Relaxed surfaces of KMo5S9Se (P-1)

Miller indices refer to the conventional cell with roughly a = 8.6 Å, b = 11.9 Å, c = 8.6 Å, alpha = 104.6°, beta = 89.9°, gamma = 116.3°. A slab's termination, or an adsorbate's site, needn't be the most stable one. Unless it was free, the lattice is the bulk crystal's, which may come from another functional.

A (001) slab with H added as an adsorbate (1 H, 4 K, 20 Mo, 36 S and 4 Se atoms), relaxed in RPBE with the first 33 atoms held:
65
Lattice="8.7526 0 0 3.4637 10.8705 0 0 0 32.3278" pbc="T T F"
K 9.674 7.526 6.902
S 6.985 0.704 8.99
S 9.43 2.883 8.988
S 3.061 5.092 9.013
S 5.521 7.251 9.018
S 7.98 9.413 8.993
Se 6.248 3.952 9.256
S 3.839 1.801 9.436
S 8.678 6.124 9.433
S 11.159 8.328 9.44
S 4.856 10.494 9.417
Mo 5.344 0.106 10.644
Mo 7.791 2.252 10.635
Mo 10.165 4.444 10.658
Mo 3.869 6.653 10.671
Mo 6.337 8.831 10.657
Mo 1.773 1.679 10.783
Mo 4.146 3.883 10.806
Mo 6.579 6.03 10.8
Mo 9.048 8.181 10.79
Mo 11.55 10.377 10.788
S 3.248 -0.001 12.023
S 8.088 4.335 12.009
S 10.539 6.519 12.026
S 4.254 8.692 12.036
Se 5.685 2.181 12.182
S 8.87 1.059 12.44
S 9.873 9.759 12.422
S 2.511 3.245 12.454
S 4.951 5.431 12.457
S 7.408 7.598 12.45
K 9.585 5.073 14.913
K 5.683 9.581 14.915
S 0.463 0.509 17.339
S 5.387 4.93 17.354
S 7.776 7.116 17.379
S 10.262 9.269 17.365
S 2.836 2.816 17.486
Se 6.042 1.64 17.661
S 8.487 3.813 17.776
S 2.193 6.034 17.819
S 4.647 8.153 17.761
S 7.111 10.379 17.833
Mo 1.097 2.014 19.036
Mo 3.81 4.441 19.038
Mo 6.123 6.504 19.033
Mo 8.634 8.691 19.019
Mo 11.038 10.814 19.033
Mo 8.791 5.858 19.149
Mo 3.945 1.618 19.216
Mo 6.422 3.729 19.18
Mo 2.615 8.094 19.157
Mo 5.018 10.21 19.154
S 1.595 4.176 20.23
S 7.896 2.021 20.444
S 6.519 8.575 20.37
S 4.044 6.394 20.453
Se 8.944 10.76 20.581
S 2.281 0.922 20.827
S 4.767 3.168 20.845
S 7.205 5.298 20.843
S 9.67 7.439 20.771
S 3.388 9.607 20.838
H 1.682 4.049 21.58
K 5.581 7.299 22.936

A (001) slab with H added as an adsorbate (1 H, 4 K, 20 Mo, 36 S and 4 Se atoms), relaxed in RPBE with the first 33 atoms held:
65
Lattice="8.7526 0 0 3.4637 10.8705 0 0 0 32.3278" pbc="T T F"
K 9.674 7.526 6.902
S 6.985 0.704 8.99
S 9.43 2.883 8.988
S 3.061 5.092 9.013
S 5.521 7.251 9.018
S 7.98 9.413 8.993
Se 6.248 3.952 9.256
S 3.839 1.801 9.436
S 8.678 6.124 9.433
S 11.159 8.328 9.44
S 4.856 10.494 9.417
Mo 5.344 0.106 10.644
Mo 7.791 2.252 10.635
Mo 10.165 4.444 10.658
Mo 3.869 6.653 10.671
Mo 6.337 8.831 10.657
Mo 1.773 1.679 10.783
Mo 4.146 3.883 10.806
Mo 6.579 6.03 10.8
Mo 9.048 8.181 10.79
Mo 11.55 10.377 10.788
S 3.248 -0.001 12.023
S 8.088 4.335 12.009
S 10.539 6.519 12.026
S 4.254 8.692 12.036
Se 5.685 2.181 12.182
S 8.87 1.059 12.44
S 9.873 9.759 12.422
S 2.511 3.245 12.454
S 4.951 5.431 12.457
S 7.408 7.598 12.45
K 9.585 5.073 14.913
K 5.683 9.581 14.915
S 0.637 0.519 17.355
S 2.953 2.727 17.38
S 5.399 4.881 17.421
S 7.839 6.965 17.365
S 10.296 9.238 17.51
Se 6.159 1.599 17.66
S 8.57 3.749 17.792
S 2.27 5.96 17.822
S 7.191 10.279 17.811
S 4.717 8.112 17.86
Mo 7.838 0.015 19.049
Mo 1.324 2.112 19.052
Mo 3.727 4.266 19.052
Mo 6.21 6.432 19.074
Mo 8.559 8.451 19.054
Mo 3.996 1.528 19.175
Mo 6.495 3.685 19.194
Mo 8.929 5.767 19.184
Mo 2.605 7.983 19.217
Mo 5.155 10.202 19.183
Se 9.048 10.668 20.347
S 8.008 1.978 20.449
S 1.666 4.138 20.441
S 4.102 6.307 20.423
S 6.594 8.494 20.476
S 4.83 3.06 20.826
S 3.483 9.573 20.835
S 2.407 0.896 20.853
S 7.305 5.199 20.867
S 9.709 7.354 20.85
H 9.166 10.533 21.826
K 5.609 6.982 22.963

A (001) slab with OH added as an adsorbate (1 H, 4 K, 20 Mo, 1 O, 36 S and 4 Se atoms), relaxed in RPBE with the first 33 atoms held:
66
Lattice="8.7526 0 0 3.4637 10.8705 0 0 0 32.3278" pbc="T T F"
K 9.674 7.526 6.902
S 6.985 0.704 8.99
S 9.43 2.883 8.988
S 3.061 5.092 9.013
S 5.521 7.251 9.018
S 7.98 9.413 8.993
Se 6.248 3.952 9.256
S 3.839 1.801 9.436
S 8.678 6.124 9.433
S 11.159 8.328 9.44
S 4.856 10.494 9.417
Mo 5.344 0.106 10.644
Mo 7.791 2.252 10.635
Mo 10.165 4.444 10.658
Mo 3.869 6.653 10.671
Mo 6.337 8.831 10.657
Mo 1.773 1.679 10.783
Mo 4.146 3.883 10.806
Mo 6.579 6.03 10.8
Mo 9.048 8.181 10.79
Mo 11.55 10.377 10.788
S 3.248 -0.001 12.023
S 8.088 4.335 12.009
S 10.539 6.519 12.026
S 4.254 8.692 12.036
Se 5.685 2.181 12.182
S 8.87 1.059 12.44
S 9.873 9.759 12.422
S 2.511 3.245 12.454
S 4.951 5.431 12.457
S 7.408 7.598 12.45
K 9.585 5.073 14.913
K 5.683 9.581 14.915
S 2.93 2.783 17.323
S 7.919 7.169 17.33
S 0.552 0.661 17.358
S 10.304 9.346 17.35
S 5.395 5.059 17.461
Se 6.134 1.73 17.615
S 2.274 6.076 17.741
S 8.568 3.907 17.808
S 4.727 8.269 17.84
S 7.17 10.421 17.771
Mo 7.661 0.021 18.99
Mo 1.29 2.231 19.031
Mo 3.642 4.287 18.99
Mo 6.356 6.684 19.038
Mo 8.666 8.744 19.012
Mo 8.972 5.959 19.145
Mo 11.323 8.108 19.132
Mo 4.022 1.622 19.152
Mo 6.442 3.793 19.174
Mo 5.14 10.379 19.157
S 4.123 6.435 20.176
S 7.962 2.107 20.37
S 1.681 4.292 20.443
S 6.592 8.678 20.424
Se 9.02 10.828 20.545
S 2.384 1.039 20.834
S 4.797 3.182 20.805
S 7.327 5.356 20.805
S 9.729 7.535 20.812
S 3.446 9.683 20.762
O 4.105 6.225 21.894
H 3.468 5.49 22.022
K 6.311 7.277 23.092

A (001) slab with OH added as an adsorbate (1 H, 4 K, 20 Mo, 1 O, 36 S and 4 Se atoms), relaxed in RPBE with the first 33 atoms held:
66
Lattice="8.7526 0 0 3.4637 10.8705 0 0 0 32.3278" pbc="T T F"
K 9.674 7.526 6.902
S 6.985 0.704 8.99
S 9.43 2.883 8.988
S 3.061 5.092 9.013
S 5.521 7.251 9.018
S 7.98 9.413 8.993
Se 6.248 3.952 9.256
S 3.839 1.801 9.436
S 8.678 6.124 9.433
S 11.159 8.328 9.44
S 4.856 10.494 9.417
Mo 5.344 0.106 10.644
Mo 7.791 2.252 10.635
Mo 10.165 4.444 10.658
Mo 3.869 6.653 10.671
Mo 6.337 8.831 10.657
Mo 1.773 1.679 10.783
Mo 4.146 3.883 10.806
Mo 6.579 6.03 10.8
Mo 9.048 8.181 10.79
Mo 11.55 10.377 10.788
S 3.248 -0.001 12.023
S 8.088 4.335 12.009
S 10.539 6.519 12.026
S 4.254 8.692 12.036
Se 5.685 2.181 12.182
S 8.87 1.059 12.44
S 9.873 9.759 12.422
S 2.511 3.245 12.454
S 4.951 5.431 12.457
S 7.408 7.598 12.45
K 9.585 5.073 14.913
K 5.683 9.581 14.915
S 0.44 0.44 17.342
S 5.374 4.857 17.36
S 7.761 7.037 17.38
S 10.243 9.193 17.368
S 2.818 2.743 17.495
Se 6.02 1.571 17.67
S 4.636 8.087 17.747
S 8.479 3.738 17.791
S 2.175 5.966 17.837
S 7.098 10.305 17.839
Mo 1.082 1.942 19.047
Mo 3.79 4.382 19.044
Mo 6.106 6.432 19.036
Mo 8.616 8.608 19.02
Mo 11.019 10.741 19.033
Mo 3.911 1.538 19.224
Mo 6.404 3.653 19.19
Mo 8.767 5.77 19.153
Mo 2.636 8.037 19.154
Mo 4.997 10.141 19.159
S 1.582 4.106 20.213
S 6.476 8.494 20.366
S 7.876 1.947 20.452
S 4.057 6.332 20.474
Se 8.92 10.676 20.587
S 2.261 0.84 20.837
S 7.177 5.221 20.85
S 9.686 7.357 20.753
S 3.368 9.549 20.841
S 4.743 3.089 20.852
O 1.69 4.081 21.905
H 2.647 3.962 22.081
K 7.549 7.561 23.023

A (001) slab (4 K, 20 Mo, 36 S and 4 Se atoms), relaxed in RPBE with the first 33 atoms held:
64
Lattice="8.7526 0 0 3.4637 10.8705 0 0 0 32.3278" pbc="T T F"
K 9.674 7.526 6.902
S 6.985 0.704 8.99
S 9.43 2.883 8.988
S 3.061 5.092 9.013
S 5.521 7.251 9.018
S 7.98 9.413 8.993
Se 6.248 3.952 9.256
S 3.839 1.801 9.436
S 8.678 6.124 9.433
S 11.159 8.328 9.44
S 4.856 10.494 9.417
Mo 5.344 0.106 10.644
Mo 7.791 2.252 10.635
Mo 10.165 4.444 10.658
Mo 3.869 6.653 10.671
Mo 6.337 8.831 10.657
Mo 1.773 1.679 10.783
Mo 4.146 3.883 10.806
Mo 6.579 6.03 10.8
Mo 9.048 8.181 10.79
Mo 11.55 10.377 10.788
S 3.248 -0.001 12.023
S 8.088 4.335 12.009
S 10.539 6.519 12.026
S 4.254 8.692 12.036
Se 5.685 2.181 12.182
S 8.87 1.059 12.44
S 9.873 9.759 12.422
S 2.511 3.245 12.454
S 4.951 5.431 12.457
S 7.408 7.598 12.45
K 9.585 5.073 14.913
K 5.683 9.581 14.915
S 0.583 0.556 17.373
S 2.977 2.741 17.39
S 5.437 4.909 17.41
S 7.901 7.073 17.38
S 10.36 9.239 17.369
Se 6.166 1.618 17.647
S 8.601 3.801 17.808
S 2.303 5.977 17.793
S 4.773 8.15 17.802
S 7.224 10.336 17.817
Mo 1.322 2.119 19.046
Mo 3.759 4.289 19.044
Mo 6.264 6.488 19.04
Mo 8.735 8.641 19.028
Mo 11.167 10.786 19.021
Mo 4.054 1.545 19.195
Mo 6.502 3.69 19.187
Mo 8.974 5.839 19.171
Mo 2.691 8.018 19.155
Mo 5.147 10.226 19.169
S 8.007 1.996 20.396
S 1.702 4.174 20.415
S 4.152 6.342 20.386
S 6.632 8.544 20.396
Se 9.062 10.715 20.573
S 2.416 0.914 20.843
S 4.863 3.092 20.841
S 7.332 5.255 20.836
S 9.793 7.418 20.809
S 3.498 9.578 20.814
K 5.651 7.11 22.93
